Relaxed point defects in In4Sb3Se (I-42m)

Each is one defect in a periodic cell, named by the atoms that it adds and removes. Nearby atoms may have rearranged, and its site needn't be the most stable one. Unless it was free, the lattice is the bulk crystal's, which may come from another functional.

One In vacancy (In23Sb18Se6), relaxed in r2SCAN+rVV10:
47
Lattice="-9.8018 3.2673 -6.4563 -3.2673 9.8018 6.4563 -13.0691 6.5345 -25.8252" pbc="T T T"
Sb -19.844 10.11 -28.804
Sb -22.573 12.8 -28.784
In -18.018 8.321 -27.585
Sb -19.84 12.834 -26.19
Se -22.877 16.307 -25.841
Sb -13.068 6.532 -25.728
In -18.049 11.533 -24.396
In -21.141 14.631 -24.394
In -14.631 8.363 -24.129
In -24.301 18.043 -24.131
Sb -16.378 13.032 -22.612
Sb -19.631 16.315 -22.623
In -14.564 11.374 -21.129
In -17.977 14.705 -20.944
Se -13.095 6.506 -19.376
Sb -16.292 9.8 -19.418
Se -19.614 13.067 -19.38
In -14.658 8.06 -17.816
In -17.951 11.474 -17.792
Sb -9.806 6.557 -16.221
Sb -13.058 9.813 -16.222
Sb -16.3 13.113 -16.152
Sb -19.55 16.353 -16.151
In -8.202 4.89 -14.558
In -11.428 8.196 -14.552
In -14.713 11.403 -14.526
In -17.925 14.727 -14.45
Sb -13.052 13.13 -12.958
Sb -13.096 6.537 -12.918
In -14.812 14.749 -11.357
In -11.414 4.865 -11.323
In -11.402 11.452 -11.332
Sb -6.557 3.266 -9.666
Sb -9.782 6.536 -9.687
Sb -13.088 9.823 -9.722
Sb -16.336 13.025 -9.706
In -11.492 8.149 -8.078
In -8.157 4.923 -7.991
In -14.747 11.385 -7.99
Se -13.081 13.065 -6.486
Se -6.517 6.542 -6.443
Sb -9.806 9.759 -6.428
In -11.494 11.451 -4.853
In -5.008 4.835 -4.782
In -8.243 8.03 -4.759
In -8.205 11.359 -1.608
Se -3.276 3.281 -0.019
